Relaxed surfaces of In2Se2S (Cc)

Miller indices refer to the conventional cell with roughly a = 7.1 Å, b = 12.4 Å, c = 7.1 Å, beta = 108.7°. A slab's termination, or an adsorbate's site, needn't be the most stable one. Unless it was free, the lattice is the bulk crystal's, which may come from another functional.

A (010) slab (12 In, 6 S and 12 Se atoms), relaxed in r2SCAN+rVV10:
30
Lattice="7.008 0 0 -2.354 6.6506 0 0 0 30.5326" pbc="T T F"
Se 5.809 3.164 6.999
S 3.575 0.145 7.246
In -0.764 5.529 7.623
Se 2.486 3.228 8.973
In -0.055 2.527 9.222
In 2.345 5.822 9.175
Se -2.202 6.576 9.523
In 3.76 2.578 11.191
S -1.004 3.433 11.26
Se 1.03 6.615 11.314
S 0.154 0.16 13.223
Se 2.222 3.287 13.198
In 2.586 5.895 13.298
Se -0.983 3.243 15.006
In -1.151 5.853 15.171
In 3.529 2.528 15.361
Se 1.344 6.569 15.527
In 0.259 2.569 17.235
S 2.481 3.486 17.309
Se 4.549 6.612 17.334
Se 5.711 3.29 19.219
S 3.677 0.108 19.272
In -0.921 5.903 19.341
Se 2.478 3.251 21.01
In 2.272 5.852 21.311
In 0.018 2.497 21.357
Se -2.195 6.554 21.56
In 3.917 2.204 22.909
S -1.106 3.471 23.287
Se 1.128 6.49 23.534

A (100) slab (16 In, 8 S and 16 Se atoms), relaxed in r2SCAN+rVV10 with the first 12 atoms held:
40
Lattice="7.0549 0 0 0 12.0759 0 0 0 28.5333" pbc="T T F"
In 1.129 5.007 11.691
In 4.656 7.069 11.691
Se 1.15 0.961 13.776
Se 4.678 11.115 13.776
Se 4.539 3.261 14.045
Se 1.011 8.815 14.045
S 1.25 5.077 14.091
S 4.778 6.999 14.091
In 0.003 3.126 14.757
In 3.531 8.95 14.757
In 3.487 1.031 14.994
In 7.015 11.045 14.994
Se 2.282 1.234 7.586
Se 5.81 10.842 7.586
In 0.432 0.134 8.95
In 3.96 11.942 8.95
Se 5.828 5.07 10.493
Se 2.3 7.005 10.493
S 5.606 0.907 10.611
S 2.078 11.169 10.611
Se 2.075 2.85 10.744
Se 5.602 9.226 10.744
In 4.525 2.982 11.337
In 0.997 9.094 11.337
Se 6.668 2.523 17.318
Se 3.141 9.553 17.318
S 3.621 0.826 17.437
S 0.093 11.25 17.437
Se 3.12 4.838 17.457
Se 6.648 7.238 17.457
In 5.725 4.812 17.939
In 2.198 7.264 17.939
In 1.981 2.277 18.366
In 5.508 9.799 18.366
In 3.095 4.891 20.267
In 6.623 7.185 20.267
S 5.609 4.926 20.528
S 2.082 7.15 20.528
Se 1.977 2.743 20.88
Se 5.505 9.333 20.88

A (021) slab (12 In, 6 S and 12 Se atoms), relaxed in r2SCAN+rVV10 with the first 10 atoms held:
30
Lattice="7.008 0 0 1.15 8.9826 0 0 0 27.191" pbc="T T F"
Se 4.574 0.892 11.64
Se 3.397 4.646 12.452
In 7.031 7.861 12.736
Se 2.52 8.624 12.957
In 4.942 2.777 13.446
S 7.164 3.502 14.009
In 3.765 6.625 14.154
In 1.2 1.484 14.813
S 5.987 7.255 14.822
Se 3.697 1.777 15.551
Se 1.104 5.005 7.165
Se 6.972 8.832 7.769
Se 4.774 3.708 8.538
In 2.191 3.423 8.732
In 1.375 6.989 8.791
In 6.074 1.607 9.546
S 3.541 7.635 9.729
In 4.75 5.651 10.292
S 1.268 2.115 10.469
Se 7.209 5.899 11.063
Se 2.24 5.892 16.192
Se 6.867 0.568 16.98
In 3.498 3.811 17.145
Se 5.975 4.636 17.382
In 2.583 7.672 18.098
In 0.439 2.703 18.239
S 4.706 8.589 18.784
In 6.206 6.772 18.868
S 2.504 3.161 19.29
Se 1.295 6.936 20.185

A (110) slab (12 In, 6 S and 12 Se atoms), relaxed in r2SCAN+rVV10 with the first 15 atoms held:
30
Lattice="7.0549 0 0 1.1692 6.8824 0 0 0 31.5486" pbc="T T F"
Se 2.18 0.783 12.098
In 4.7 0.56 12.787
Se 5.847 2.93 12.966
Se 2.32 4.616 13.888
In 1.129 2.284 14
In 4.656 4.093 14.99
Se 5.708 6.505 15.228
In 1.172 6.045 15.788
S 1.25 1.194 16.14
S 4.778 2.88 17.062
Se 1.011 4.495 17.894
In 3.531 4.272 18.583
Se 4.678 6.641 18.761
Se 7.036 1.446 19.684
In 7.015 5.996 19.796
Se 1.013 5.734 7.415
Se 3.44 0.826 8.176
In 3.116 5.695 8.752
In 5.852 0.4 9.213
Se 6.804 2.792 9.341
In 2.164 2.378 9.937
S 3.757 4.149 10.42
S 7.077 6.007 11.315
In 2.355 0.93 20.765
Se 3.37 3.332 21.068
In 5.82 2.669 21.704
S 7.017 4.896 21.976
S 3.638 6.593 22.873
In 1.296 6.621 23.269
Se 5.748 1.636 24.03

A (110) slab (24 In, 12 S and 24 Se atoms), relaxed in r2SCAN+rVV10 with the first 32 atoms held:
60
Lattice="7.0549 0 0 2.3383 13.7649 0 0 0 32.4165" pbc="T T F"
S 1.23 2.338 12.134
S 2.4 9.221 12.134
Se 4.519 3.954 12.966
Se 5.688 10.836 12.966
In 7.038 3.731 13.655
In 8.207 10.613 13.655
Se 1.131 6.1 13.834
Se 2.3 12.983 13.834
Se 3.489 0.905 14.756
Se 4.658 7.787 14.756
In 3.467 5.454 14.868
In 4.637 12.337 14.868
In 5.826 0.382 15.858
In 6.995 7.264 15.858
Se 6.877 2.793 16.096
Se 8.046 9.676 16.096
In 2.341 2.333 16.656
In 3.511 9.215 16.656
S 3.589 4.365 17.008
S 4.758 11.247 17.008
S 7.116 6.05 17.93
S 8.285 12.933 17.93
Se 2.18 0.783 18.761
Se 3.35 7.665 18.761
In 4.7 0.56 19.451
In 5.869 7.442 19.451
Se 5.847 2.93 19.629
Se 7.016 9.812 19.629
Se 2.32 4.616 20.552
Se 3.489 11.499 20.552
In 1.129 2.284 20.664
In 2.298 9.166 20.664
Se 5.661 0.314 7.11
Se 2.268 2.36 8.065
Se 3.382 9.186 8.058
In 0.718 0.364 8.402
In 4.636 1.726 9.03
Se 5.851 4.048 8.999
Se 6.862 10.913 9.001
In 5.325 8.864 9.588
Se 2.223 6.031 10.002
In 2.159 10.313 9.986
In 1.17 3.744 10.15
Se 3.303 12.713 10.49
In 4.546 5.482 10.802
In 5.884 12.458 10.898
S 4.729 0.733 11.247
S 6.09 7.348 11.203
In 5.87 11.03 21.645
In 4.8 4.265 21.661
Se 5.511 6.814 21.866
Se 6.93 13.419 21.905
In 7.78 5.646 22.42
In 2.377 12.93 22.539
S 1.464 1.09 22.733
S 2.183 7.85 22.78
S 6.43 3.88 23.503
S 5.755 9.835 23.772
In 3.387 9.79 23.901
Se 8.907 11.562 24.666
